Relaxed structures from a DFT study of the reaction O-H* + AlMe2(OiPr) → O-AlMe(OiPr)* + CH4 (first ligand exchange) on amorphous SiO2 with 4.1 OH per nm²

They can include metastable forms and reference structures, such as a clean host or a free molecule. Learned potentials proposed many of the starting structures, and made any amorphous part.

A slab (AlC5H25O61Si29), relaxed in r2SCAN+rVV10 with the first 34 atoms held:
121
Lattice="12.0481 0 0 -0.1842 12.0409 0 0 0 27.5" pbc="T T F"
H 6.495 8.504 6
H 1.397 2.37 6.221
H 5.891 4.253 6.189
H 11.44 11.547 6.235
O 0.269 11.591 6.618
O 0.771 2.226 6.933
O 8.161 3.645 7.092
H 10.633 4.226 7.212
Si 6.606 3.958 7.436
Si 6.571 8.685 7.449
Si 0.771 0.764 7.654
O 7.192 10.182 7.743
H 2.94 4.14 7.884
Si 9.444 3.98 8.027
O 5.941 2.668 8.148
O 7.549 7.546 8.092
O 5.076 8.57 8.086
O 2.237 0.405 8.21
O 6.488 5.182 8.481
O 9.145 0.083 8.704
O 11.695 0.874 8.784
O 9.067 5.368 8.81
O 3.884 10.753 8.875
O 9.703 2.679 8.951
Si 7.654 6.183 8.968
Si 7.948 10.878 9
Si 3.326 0.06 9.347
Si 10.2 1.178 9.301
Si 4.285 9.267 9.312
O 8.806 9.659 9.647
O 2.968 8.441 9.835
O 6.863 11.426 10.101
O 5.329 9.28 10.562
O 2.308 11.819 10.685
Si 3.014 4.298 9.331
O 3.011 5.893 9.468
O 4.47 1.164 9.657
Si 5.363 2.513 9.667
O 4.383 3.746 9.99
O 1.802 3.599 10.151
O 7.308 6.434 10.528
Si 2.846 7.024 10.578
O 6.526 2.606 10.808
O 10.343 1.091 10.902
Si 9.202 9.475 11.213
O 1.405 6.8 11.287
O 11.716 3.274 11.529
O 10.68 10.017 11.49
O 4.137 7.037 11.575
Si 1.281 3.321 11.662
O 9.009 7.959 11.712
Si 7.106 11.48 11.707
O 9.032 3.174 11.77
Si 10.445 2.361 11.912
Si 4.967 8.403 11.916
O 7.973 0.845 12.049
Si 7.607 2.416 12.004
Si 7.666 7.082 11.953
Si 2.012 0.297 12.138
O 8.168 10.342 12.104
O 1.951 1.933 12.212
O 0.332 11.809 12.37
O 6.408 7.967 12.517
O 1.651 4.587 12.637
O 5.869 11.313 12.734
Si 1.156 6.143 12.758
Si 11.425 10.596 12.803
O 3.986 9.26 12.865
O 7.98 5.992 13.101
H 4.02 4.529 13.186
O 0.234 9.338 13.335
O 2.778 11.641 13.254
O 10.719 1.837 13.404
O 11.699 6.187 13.363
O 7.118 2.736 13.512
H 5.705 4.88 13.565
O 1.955 7.196 13.723
C 4.686 4.939 13.945
O 10.352 11.24 13.861
Si 3.371 10.295 13.956
H 4.417 5.988 14.091
Si 1.161 8.487 14.365
Si 5.964 11.252 14.387
Si 10.329 0.703 14.488
H 8 10.314 14.51
Si 8.391 6.167 14.659
O 9.697 7.113 14.774
O 8.798 1.029 14.894
Si 7.394 1.857 14.882
Si 11.239 6.605 14.897
O 2.271 9.534 14.87
O 7.111 10.2 14.867
O 4.567 10.697 14.945
O 6.271 0.704 14.959
H 4.736 3.105 15.044
H 2.418 3.881 15.197
C 4.551 4.17 15.243
H 6.922 7.846 15.201
O 8.756 4.81 15.402
O 7.127 6.928 15.448
O 0.132 7.828 15.425
H 8.171 4.051 15.71
O 11.318 0.744 15.761
H 4.062 7.592 15.785
C 3.173 4.301 15.865
O 11.399 5.366 15.914
H 10.577 4.863 16.011
H 2.924 5.35 16.041
O 7.314 2.864 16.126
H 6.494 3.561 16.22
O 5.57 4.576 16.177
H 11.293 1.493 16.358
H 3.128 3.767 16.816
C 4.529 7.527 16.773
Al 5.941 6.18 16.861
H 4.904 8.53 17.007
H 3.72 7.333 17.484
H 7.749 5.011 18.27
C 7.149 5.921 18.368
H 7.848 6.754 18.492
H 6.602 5.832 19.311

A slab (AlC5H25O61Si29), relaxed in r2SCAN+rVV10 with the first 34 atoms held:
121
Lattice="12.0481 0 0 -0.1842 12.0409 0 0 0 27.5" pbc="T T F"
H 6.495 8.504 6
H 1.397 2.37 6.221
H 5.891 4.253 6.189
H 11.44 11.547 6.235
O 0.269 11.591 6.618
O 0.771 2.226 6.933
O 8.161 3.645 7.092
H 10.633 4.226 7.212
Si 6.606 3.958 7.436
Si 6.571 8.685 7.449
Si 0.771 0.764 7.654
O 7.192 10.182 7.743
H 2.94 4.14 7.884
Si 9.444 3.98 8.027
O 5.941 2.668 8.148
O 7.549 7.546 8.092
O 5.076 8.57 8.086
O 2.237 0.405 8.21
O 6.488 5.182 8.481
O 9.145 0.083 8.704
O 11.695 0.874 8.784
O 9.067 5.368 8.81
O 3.884 10.753 8.875
O 9.703 2.679 8.951
Si 7.654 6.183 8.968
Si 7.948 10.878 9
Si 3.326 0.06 9.347
Si 10.2 1.178 9.301
Si 4.285 9.267 9.312
O 8.806 9.659 9.647
O 2.968 8.441 9.835
O 6.863 11.426 10.101
O 5.329 9.28 10.562
O 2.308 11.819 10.685
Si 3.027 4.286 9.323
O 3.04 5.883 9.449
O 4.472 1.161 9.658
Si 5.366 2.509 9.662
O 4.392 3.742 9.994
O 1.816 3.559 10.119
O 7.342 6.416 10.545
Si 2.857 7.014 10.554
O 6.545 2.612 10.777
O 10.358 1.103 10.902
O 1.394 6.775 11.214
Si 9.17 9.494 11.225
O 11.753 3.279 11.536
O 10.638 10.053 11.519
Si 1.322 3.295 11.642
O 4.124 7.03 11.58
O 9.053 3.2 11.727
O 9.014 7.975 11.719
Si 7.084 11.509 11.71
Si 10.461 2.385 11.897
Si 4.967 8.395 11.918
O 7.977 0.869 12.04
Si 7.629 2.445 11.968
Si 7.685 7.081 11.974
Si 1.99 0.269 12.138
O 8.118 10.346 12.109
O 1.959 1.904 12.213
O 0.304 11.801 12.372
O 6.407 7.955 12.504
O 1.76 4.568 12.578
Si 1.174 6.091 12.67
O 5.821 11.404 12.72
Si 11.378 10.616 12.838
O 3.997 9.258 12.872
O 8.036 6.054 13.173
O 11.713 6.03 13.265
O 2.714 11.583 13.264
O 10.691 1.884 13.405
O 0.137 9.338 13.408
O 7.136 2.82 13.461
O 1.902 7.171 13.656
O 10.327 11.291 13.897
Si 3.329 10.249 13.967
Si 1.083 8.418 14.351
Si 5.872 11.394 14.375
Si 10.282 0.761 14.489
H 4.239 3.094 14.522
H 4.68 6.692 14.52
Si 8.371 6.419 14.728
H 7.972 10.651 14.707
O 8.727 1.045 14.845
Si 7.367 1.95 14.84
O 6.166 0.863 14.922
H 3.38 4.594 14.889
Si 11.461 6.192 14.888
H 7.44 8.556 14.906
O 2.231 9.443 14.861
O 7.058 10.416 14.899
O 4.505 10.762 14.938
H 2.583 3.028 15.132
O 9.886 6.044 15.112
O 8.178 7.96 15.098
C 3.534 3.561 15.212
O 0.064 7.634 15.36
C 4.772 7.052 15.55
H 5.196 8.062 15.514
H 7.588 4.468 15.742
O 0.104 4.979 15.713
O 7.417 5.476 15.691
O 11.227 0.855 15.794
H 3.751 7.183 15.924
O 7.341 2.978 16.066
H 0.987 5.107 16.069
H 11.209 1.667 16.305
H 6.358 3.377 16.406
C 4.055 3.525 16.638
O 5.34 4.149 16.723
Al 5.841 5.882 16.704
H 4.198 2.481 16.942
H 2.94 5.24 17.327
H 2.136 3.68 17.618
C 3.1 4.193 17.611
H 6.99 7.432 18.392
C 6.433 6.492 18.456
H 3.501 4.18 18.625
H 7.086 5.763 18.945
H 5.596 6.672 19.138

A slab (AlC5H25O61Si29), relaxed in r2SCAN+rVV10 with the first 34 atoms held:
121
Lattice="12.0481 0 0 -0.1842 12.0409 0 0 0 27.5" pbc="T T F"
H 6.495 8.504 6
H 1.397 2.37 6.221
H 5.891 4.253 6.189
H 11.44 11.547 6.235
O 0.269 11.591 6.618
O 0.771 2.226 6.933
O 8.161 3.645 7.092
H 10.633 4.226 7.212
Si 6.606 3.958 7.436
Si 6.571 8.685 7.449
Si 0.771 0.764 7.654
O 7.192 10.182 7.743
H 2.94 4.14 7.884
Si 9.444 3.98 8.027
O 5.941 2.668 8.148
O 7.549 7.546 8.092
O 5.076 8.57 8.086
O 2.237 0.405 8.21
O 6.488 5.182 8.481
O 9.145 0.083 8.704
O 11.695 0.874 8.784
O 9.067 5.368 8.81
O 3.884 10.753 8.875
O 9.703 2.679 8.951
Si 7.654 6.183 8.968
Si 7.948 10.878 9
Si 3.326 0.06 9.347
Si 10.2 1.178 9.301
Si 4.285 9.267 9.312
O 8.806 9.659 9.647
O 2.968 8.441 9.835
O 6.863 11.426 10.101
O 5.329 9.28 10.562
O 2.308 11.819 10.685
Si 3.031 4.29 9.323
O 3.05 5.887 9.443
O 4.472 1.161 9.657
Si 5.366 2.508 9.661
O 4.395 3.742 9.994
O 1.82 3.572 10.126
O 7.342 6.417 10.544
Si 2.861 7.013 10.553
O 6.547 2.604 10.775
O 10.355 1.105 10.903
O 1.4 6.763 11.215
Si 9.174 9.494 11.225
O 11.754 3.284 11.53
O 10.636 10.063 11.525
Si 1.324 3.299 11.647
O 4.128 7.028 11.579
O 9.05 3.198 11.723
O 9.017 7.975 11.716
Si 7.083 11.505 11.708
Si 10.463 2.391 11.894
Si 4.967 8.395 11.918
Si 7.627 2.444 11.97
Si 7.687 7.082 11.972
Si 1.99 0.269 12.139
O 7.967 0.866 12.062
O 8.12 10.346 12.108
O 1.957 1.904 12.208
O 0.303 11.805 12.385
O 6.409 7.955 12.503
O 1.763 4.565 12.595
Si 1.177 6.091 12.676
O 5.814 11.376 12.704
O 3.989 9.253 12.868
Si 11.361 10.633 12.851
O 8.044 6.052 13.167
O 11.713 6.028 13.265
O 2.719 11.583 13.262
O 10.694 1.901 13.404
O 0.106 9.352 13.436
O 7.13 2.834 13.458
O 1.892 7.187 13.655
O 10.297 11.321 13.893
Si 3.326 10.245 13.966
H 4.153 3.072 14.334
Si 1.067 8.426 14.358
Si 5.88 11.364 14.357
Si 10.282 0.792 14.501
H 4.594 6.912 14.624
H 7.984 10.596 14.625
Si 8.381 6.422 14.72
Si 7.342 1.96 14.833
O 6.189 0.832 14.89
O 8.746 1.134 14.898
Si 11.463 6.187 14.888
H 7.467 8.552 14.92
O 2.219 9.451 14.859
O 7.075 10.396 14.877
O 4.511 10.749 14.933
H 2.56 2.709 15.008
O 9.888 6.018 15.111
O 8.227 7.972 15.068
C 3.611 2.867 15.26
O 0.054 7.631 15.365
C 4.809 7.249 15.643
H 5.318 8.216 15.578
H 4.002 1.947 15.698
H 7.53 4.513 15.74
O 0.133 4.981 15.703
O 7.397 5.514 15.683
O 11.255 0.856 15.785
H 3.32 4.921 15.76
O 7.203 2.987 16.065
H 0.967 5.171 16.14
H 3.841 7.472 16.107
C 3.751 4.022 16.234
H 11.27 1.66 16.309
H 6.24 3.34 16.279
O 5.127 4.288 16.498
Al 5.806 5.931 16.695
H 1.97 3.527 17.376
C 3.027 3.751 17.544
H 3.476 2.889 18.041
H 3.103 4.607 18.218
C 6.445 6.323 18.493
H 7.078 7.216 18.516
H 7.037 5.5 18.905
H 5.627 6.504 19.197

A slab (AlC5H25O61Si29), relaxed in r2SCAN+rVV10 with the first 34 atoms held:
121
Lattice="12.0481 0 0 -0.1842 12.0409 0 0 0 27.5" pbc="T T F"
H 6.495 8.504 6
H 1.397 2.37 6.221
H 5.891 4.253 6.189
H 11.44 11.547 6.236
O 0.269 11.59 6.618
O 0.771 2.226 6.933
O 8.161 3.645 7.092
H 10.634 4.226 7.212
Si 6.606 3.958 7.436
Si 6.571 8.685 7.449
Si 0.771 0.764 7.654
O 7.192 10.182 7.744
H 2.94 4.14 7.884
Si 9.444 3.98 8.027
O 5.941 2.668 8.148
O 7.549 7.546 8.092
O 5.076 8.57 8.086
O 2.237 0.405 8.21
O 6.488 5.182 8.481
O 9.145 0.083 8.704
O 11.695 0.874 8.784
O 9.067 5.368 8.81
O 3.884 10.753 8.875
O 9.703 2.679 8.951
Si 7.654 6.183 8.968
Si 7.948 10.878 9
Si 3.326 0.06 9.346
Si 10.2 1.178 9.301
Si 4.285 9.267 9.312
O 8.806 9.659 9.647
O 2.968 8.441 9.835
O 6.863 11.426 10.101
O 5.329 9.28 10.562
O 2.308 11.819 10.685
Si 3.014 4.297 9.331
O 3.013 5.892 9.467
O 4.47 1.163 9.658
Si 5.363 2.513 9.667
O 4.384 3.746 9.991
O 1.803 3.598 10.151
O 7.309 6.433 10.528
Si 2.847 7.024 10.577
O 6.528 2.605 10.806
O 10.345 1.092 10.902
Si 9.201 9.475 11.213
O 1.405 6.798 11.284
O 11.717 3.275 11.531
O 10.679 10.017 11.491
O 4.137 7.036 11.575
Si 1.282 3.32 11.662
O 9.009 7.959 11.713
Si 7.106 11.48 11.707
O 9.033 3.174 11.771
Si 10.446 2.361 11.913
Si 4.967 8.402 11.916
O 7.974 0.845 12.049
Si 7.609 2.416 12.003
Si 7.667 7.082 11.953
Si 2.011 0.295 12.139
O 8.167 10.341 12.104
O 1.95 1.931 12.213
O 0.333 11.806 12.373
O 6.408 7.966 12.517
O 1.656 4.586 12.637
O 5.869 11.315 12.734
Si 1.159 6.142 12.756
Si 11.422 10.595 12.806
O 3.989 9.259 12.867
O 7.981 5.993 13.102
H 4.024 4.515 13.188
O 0.228 9.336 13.342
O 2.78 11.639 13.254
O 10.72 1.837 13.405
O 11.703 6.183 13.363
O 7.117 2.737 13.51
H 5.709 4.859 13.571
O 1.956 7.198 13.719
C 4.689 4.932 13.945
O 10.347 11.241 13.86
Si 3.372 10.295 13.956
H 4.426 5.984 14.073
Si 1.161 8.485 14.366
Si 5.964 11.253 14.387
Si 10.327 0.704 14.488
H 7.999 10.315 14.503
Si 8.394 6.167 14.66
O 9.702 7.11 14.775
O 8.797 1.034 14.895
Si 7.392 1.86 14.881
Si 11.243 6.599 14.898
O 2.271 9.534 14.87
O 7.112 10.202 14.865
O 4.567 10.699 14.945
O 6.271 0.705 14.96
H 4.709 3.112 15.071
H 2.403 3.924 15.214
H 6.932 7.85 15.202
C 4.541 4.182 15.254
O 8.758 4.808 15.401
O 0.139 7.819 15.428
O 7.134 6.931 15.451
H 8.17 4.05 15.708
O 11.316 0.741 15.761
H 4.072 7.605 15.751
C 3.165 4.349 15.871
O 11.401 5.358 15.912
H 10.577 4.856 16.006
H 2.932 5.406 16.019
O 7.31 2.868 16.124
H 6.493 3.565 16.218
O 5.567 4.587 16.182
H 11.303 1.497 16.351
C 4.527 7.545 16.745
H 3.111 3.843 16.836
Al 5.935 6.195 16.857
H 4.904 8.548 16.976
H 3.71 7.359 17.448
H 7.906 5.212 18.195
C 7.128 5.96 18.377
H 7.636 6.89 18.647
H 6.585 5.631 19.268

A slab (H12O60Si29), relaxed in r2SCAN+rVV10 with the first 34 atoms held:
101
Lattice="12.0481 0 0 -0.1842 12.0409 0 0 0 27.5" pbc="T T F"
H 6.495 8.504 6
H 1.397 2.37 6.221
H 5.891 4.253 6.189
H 11.44 11.547 6.236
O 0.269 11.59 6.618
O 0.771 2.226 6.933
O 8.161 3.645 7.092
H 10.634 4.226 7.212
Si 6.606 3.958 7.436
Si 6.571 8.685 7.449
Si 0.771 0.764 7.654
O 7.192 10.182 7.744
H 2.94 4.14 7.884
Si 9.444 3.98 8.027
O 5.941 2.668 8.148
O 7.549 7.546 8.092
O 5.076 8.57 8.086
O 2.237 0.405 8.21
O 6.488 5.182 8.481
O 9.145 0.083 8.704
O 11.695 0.874 8.784
O 9.067 5.368 8.81
O 3.884 10.753 8.875
O 9.703 2.679 8.951
Si 7.654 6.183 8.968
Si 7.948 10.878 9
Si 3.326 0.06 9.346
Si 10.2 1.178 9.301
Si 4.285 9.267 9.312
O 8.806 9.659 9.647
O 2.968 8.441 9.835
O 6.863 11.426 10.101
O 5.329 9.28 10.562
O 2.308 11.819 10.685
Si 3.014 4.297 9.33
O 3.006 5.892 9.467
O 4.471 1.166 9.661
Si 5.364 2.517 9.668
O 4.386 3.752 9.986
O 1.812 3.585 10.155
O 7.329 6.398 10.545
Si 2.843 7.022 10.578
O 6.531 2.633 10.803
O 10.362 1.095 10.9
Si 9.194 9.471 11.216
O 1.403 6.788 11.288
O 11.737 3.281 11.548
O 10.688 9.971 11.497
O 4.126 7.037 11.585
O 9.059 3.195 11.744
Si 1.304 3.311 11.671
O 8.994 7.956 11.714
Si 7.115 11.501 11.705
Si 10.461 2.367 11.904
Si 4.956 8.407 11.912
O 7.986 0.873 12.007
Si 7.63 2.444 11.982
Si 7.65 7.083 11.967
Si 2.005 0.279 12.14
O 8.177 10.364 12.101
O 1.945 1.912 12.222
O 0.331 11.773 12.355
O 6.404 8.001 12.478
O 1.699 4.571 12.643
O 5.874 11.38 12.739
Si 1.178 6.117 12.756
Si 11.448 10.546 12.8
O 3.988 9.275 12.863
O 7.918 6.093 13.224
O 0.267 9.299 13.348
O 2.752 11.621 13.271
O 10.711 1.827 13.398
O 11.715 6.144 13.356
O 7.183 2.772 13.503
O 1.98 7.16 13.724
O 10.391 11.188 13.87
Si 3.37 10.286 13.966
Si 10.337 0.659 14.45
Si 1.187 8.438 14.377
Si 5.939 11.358 14.391
Si 8.195 6.651 14.735
O 9.711 7.228 14.742
H 8.038 10.654 14.709
O 8.764 0.869 14.769
Si 7.461 1.861 14.844
Si 11.19 6.592 14.851
O 2.3 9.486 14.892
O 7.135 10.369 14.895
O 4.568 10.733 14.939
O 6.238 0.81 14.972
H 7.113 8.649 15.1
O 7.138 7.697 15.315
O 0.155 7.746 15.422
O 11.282 0.753 15.754
O 11.177 5.294 15.819
O 8.114 5.399 15.811
H 7.738 3.754 15.926
O 7.562 2.815 16.122
H 11.421 1.604 16.171
H 10.324 5.077 16.21
H 7.609 5.673 16.586

A slab (H12O60Si29), relaxed in r2SCAN+rVV10 with the first 34 atoms held:
101
Lattice="12.0481 0 0 -0.1842 12.0409 0 0 0 27.5" pbc="T T F"
H 6.495 8.504 6
H 1.397 2.37 6.221
H 5.891 4.253 6.189
H 11.44 11.547 6.236
O 0.269 11.59 6.618
O 0.771 2.226 6.933
O 8.161 3.645 7.092
H 10.634 4.226 7.212
Si 6.606 3.958 7.436
Si 6.571 8.685 7.449
Si 0.771 0.764 7.654
O 7.192 10.182 7.744
H 2.94 4.14 7.884
Si 9.444 3.98 8.027
O 5.941 2.668 8.148
O 7.549 7.546 8.092
O 5.076 8.57 8.086
O 2.237 0.405 8.21
O 6.488 5.182 8.481
O 9.145 0.083 8.704
O 11.695 0.874 8.784
O 9.067 5.368 8.81
O 3.884 10.753 8.875
O 9.703 2.679 8.951
Si 7.654 6.183 8.968
Si 7.948 10.878 9
Si 3.326 0.06 9.346
Si 10.2 1.178 9.301
Si 4.285 9.267 9.312
O 8.806 9.659 9.647
O 2.968 8.441 9.835
O 6.863 11.426 10.101
O 5.329 9.28 10.562
O 2.308 11.819 10.685
Si 3.017 4.297 9.329
O 3.016 5.893 9.456
O 4.472 1.164 9.66
Si 5.363 2.515 9.667
O 4.388 3.75 9.988
O 1.813 3.588 10.153
O 7.313 6.424 10.53
Si 2.849 7.019 10.572
O 6.525 2.614 10.813
O 10.339 1.093 10.903
Si 9.198 9.467 11.215
O 1.407 6.781 11.273
O 11.732 3.274 11.534
O 10.68 9.997 11.503
O 4.136 7.027 11.574
Si 1.301 3.313 11.668
O 8.997 7.956 11.713
Si 7.105 11.484 11.703
O 9.04 3.181 11.76
Si 10.454 2.369 11.905
Si 4.961 8.397 11.911
Si 7.614 2.436 12.001
Si 7.653 7.076 11.964
Si 2.005 0.28 12.141
O 7.949 0.858 12.07
O 8.178 10.358 12.104
O 1.948 1.914 12.218
O 0.325 11.79 12.371
O 6.408 7.994 12.495
O 1.691 4.573 12.64
Si 1.169 6.123 12.746
O 5.858 11.303 12.717
Si 11.423 10.576 12.815
O 3.972 9.255 12.853
O 7.934 6.019 13.142
O 11.708 6.155 13.336
O 2.758 11.615 13.266
O 10.711 1.842 13.399
O 0.228 9.327 13.371
O 7.152 2.773 13.526
O 1.962 7.179 13.707
O 10.349 11.232 13.871
Si 3.357 10.266 13.958
Si 1.158 8.445 14.374
H 7.991 10.305 14.413
Si 5.951 11.236 14.362
Si 10.337 0.701 14.476
Si 8.265 6.373 14.712
O 9.696 7.151 14.729
Si 7.394 1.828 14.834
O 7.133 10.233 14.849
O 6.257 0.696 14.936
O 8.798 1.019 14.886
Si 11.197 6.569 14.854
O 2.277 9.489 14.887
O 4.564 10.678 14.938
H 6.997 8.189 15.184
O 7.108 7.253 15.399
O 0.139 7.748 15.42
O 8.532 5.019 15.551
O 11.32 0.775 15.753
H 7.853 4.378 15.824
O 11.261 5.292 15.84
H 10.377 4.918 15.992
O 7.22 2.823 16.113
H 11.479 1.628 16.162
H 6.802 2.473 16.901

A slab (AlC4H21O61Si29), relaxed in r2SCAN+rVV10 with the first 34 atoms held:
116
Lattice="12.0481 0 0 -0.1842 12.0409 0 0 0 27.5" pbc="T T F"
H 6.495 8.504 6
H 1.397 2.37 6.221
H 5.891 4.253 6.189
H 11.44 11.547 6.235
O 0.269 11.591 6.618
O 0.771 2.226 6.933
O 8.161 3.645 7.092
H 10.633 4.226 7.212
Si 6.606 3.958 7.436
Si 6.571 8.685 7.449
Si 0.771 0.764 7.654
O 7.192 10.182 7.743
H 2.94 4.14 7.884
Si 9.444 3.98 8.027
O 5.941 2.668 8.148
O 7.549 7.546 8.092
O 5.076 8.57 8.086
O 2.237 0.405 8.21
O 6.488 5.182 8.481
O 9.145 0.083 8.704
O 11.695 0.874 8.784
O 9.067 5.368 8.81
O 3.884 10.753 8.875
O 9.703 2.679 8.951
Si 7.654 6.183 8.968
Si 7.948 10.878 9
Si 3.326 0.06 9.347
Si 10.2 1.178 9.301
Si 4.285 9.267 9.312
O 8.806 9.659 9.647
O 2.968 8.441 9.835
O 6.863 11.426 10.101
O 5.329 9.28 10.562
O 2.308 11.819 10.685
Si 2.989 4.291 9.33
O 2.977 5.887 9.457
O 4.475 1.166 9.664
Si 5.358 2.527 9.677
O 4.367 3.753 9.981
O 1.785 3.571 10.148
O 7.311 6.45 10.523
Si 2.844 7.018 10.573
O 10.307 1.076 10.903
O 6.493 2.673 10.86
Si 9.224 9.503 11.211
O 1.41 6.792 11.294
O 10.712 10.009 11.49
O 11.723 3.223 11.576
O 4.149 7.013 11.553
Si 1.294 3.289 11.672
O 9.006 7.994 11.717
Si 7.092 11.47 11.708
O 9.026 3.171 11.785
Si 10.43 2.33 11.93
Si 7.654 7.13 11.934
Si 4.947 8.397 11.905
Si 7.588 2.449 12.044
Si 2.025 0.276 12.148
O 7.86 0.871 12.068
O 8.229 10.408 12.101
O 1.973 1.908 12.222
O 0.345 11.788 12.365
O 6.4 8.008 12.497
O 1.689 4.557 12.627
O 5.86 11.199 12.717
Si 1.169 6.101 12.751
O 3.92 9.223 12.831
Si 11.481 10.546 12.808
O 7.972 6.057 13.093
O 11.7 6.136 13.332
O 0.291 9.272 13.294
O 2.768 11.601 13.273
O 10.643 1.774 13.417
O 7.228 2.773 13.624
O 1.967 7.124 13.742
O 10.479 11.16 13.944
Si 3.337 10.235 13.956
Si 1.161 8.411 14.366
Si 5.928 11.188 14.369
Si 10.3 0.617 14.495
H 7.8 4.187 14.575
O 8.697 0.706 14.724
Si 8.257 6.353 14.663
H 8.008 10.481 14.731
O 6.164 0.675 14.862
Si 7.408 1.69 14.906
Si 11.289 6.454 14.905
O 9.733 6.912 14.919
O 2.258 9.467 14.893
O 7.104 10.2 14.914
O 4.555 10.592 14.935
O 8.186 4.796 15.254
H 7.095 8.196 15.283
O 7.15 7.235 15.403
O 0.111 7.754 15.404
O 11.609 5.205 15.831
O 11.1 0.897 15.861
O 7.464 2.513 16.245
H 10.99 4.535 16.229
H 10.858 1.747 16.276
Al 8.345 3.853 16.898
O 10.069 3.442 17.017
H 0.372 2.288 17.735
H 0.51 4.052 17.833
H 6.591 5.258 18.081
C 0.067 3.173 18.299
C 7.62 4.964 18.304
C 10.605 3.282 18.361
H 8.192 5.89 18.425
H 10.229 1.158 18.46
H 10.337 4.179 18.935
C 9.973 2.064 19.013
H 8.883 2.145 19.051
H 0.469 3.079 19.309
H 7.61 4.473 19.28
H 10.331 1.954 20.039

A slab (AlC4H21O61Si29), relaxed in r2SCAN+rVV10 with the first 34 atoms held:
116
Lattice="12.0481 0 0 -0.1842 12.0409 0 0 0 27.5" pbc="T T F"
H 6.495 8.504 6
H 1.397 2.37 6.221
H 5.891 4.253 6.189
H 11.44 11.547 6.235
O 0.269 11.591 6.618
O 0.771 2.226 6.933
O 8.161 3.645 7.092
H 10.633 4.226 7.212
Si 6.606 3.958 7.436
Si 6.571 8.685 7.449
Si 0.771 0.764 7.654
O 7.192 10.182 7.743
H 2.94 4.14 7.884
Si 9.444 3.98 8.027
O 5.941 2.668 8.148
O 7.549 7.546 8.092
O 5.076 8.57 8.086
O 2.237 0.405 8.21
O 6.488 5.182 8.481
O 9.145 0.083 8.704
O 11.695 0.874 8.784
O 9.067 5.368 8.81
O 3.884 10.753 8.875
O 9.703 2.679 8.951
Si 7.654 6.183 8.968
Si 7.948 10.878 9
Si 3.326 0.06 9.347
Si 10.2 1.178 9.301
Si 4.285 9.267 9.312
O 8.806 9.659 9.647
O 2.968 8.441 9.835
O 6.863 11.426 10.101
O 5.329 9.28 10.562
O 2.308 11.819 10.685
Si 2.992 4.289 9.33
O 2.98 5.885 9.455
O 4.475 1.166 9.664
Si 5.36 2.526 9.678
O 4.369 3.752 9.982
O 1.788 3.567 10.147
O 7.312 6.448 10.523
Si 2.845 7.017 10.57
O 10.306 1.074 10.904
O 6.494 2.667 10.862
Si 9.224 9.502 11.21
O 1.41 6.791 11.288
O 10.713 10.005 11.489
O 11.723 3.221 11.572
O 4.15 7.011 11.551
Si 1.294 3.287 11.671
O 9.006 7.992 11.717
Si 7.091 11.469 11.708
O 9.025 3.168 11.787
Si 10.43 2.33 11.929
Si 7.653 7.13 11.934
Si 4.947 8.396 11.904
Si 7.587 2.447 12.05
Si 2.023 0.272 12.149
O 7.859 0.869 12.079
O 8.229 10.408 12.1
O 1.97 1.905 12.223
O 0.344 11.783 12.369
O 6.4 8.01 12.495
O 1.688 4.556 12.624
Si 1.167 6.1 12.744
O 5.856 11.194 12.712
O 3.917 9.219 12.83
Si 11.477 10.543 12.81
O 7.968 6.061 13.099
O 11.696 6.139 13.319
O 0.281 9.269 13.305
O 2.766 11.596 13.274
O 10.648 1.776 13.417
O 7.226 2.776 13.627
O 1.965 7.122 13.737
O 10.466 11.16 13.937
Si 3.335 10.229 13.957
Si 1.156 8.403 14.369
Si 5.927 11.187 14.363
Si 10.303 0.619 14.493
H 7.732 4.218 14.601
O 8.708 0.726 14.749
Si 8.238 6.374 14.669
H 8.013 10.489 14.718
O 6.169 0.672 14.853
Si 7.406 1.697 14.913
Si 11.288 6.435 14.897
O 9.73 6.887 14.93
O 2.256 9.46 14.893
O 7.111 10.205 14.906
O 4.556 10.589 14.933
O 8.092 4.833 15.286
H 7.115 8.261 15.253
O 7.155 7.3 15.387
O 0.11 7.734 15.405
O 11.138 0.869 15.848
O 11.604 5.162 15.794
H 10.923 4.569 16.223
H 10.938 1.717 16.272
O 7.432 2.516 16.254
Al 8.226 3.896 16.936
O 9.961 3.591 17.035
H 11.691 2.975 17.924
H 6.281 5.093 18.028
C 10.693 3.299 18.246
C 7.33 4.94 18.296
H 9.907 1.282 18.363
H 7.774 5.933 18.409
H 11.312 5.349 18.521
C 10.021 2.163 18.997
C 10.851 4.546 19.097
H 9.03 2.469 19.348
H 7.342 4.473 19.284
H 9.882 4.887 19.466
H 10.609 1.881 19.872
H 11.488 4.335 19.958
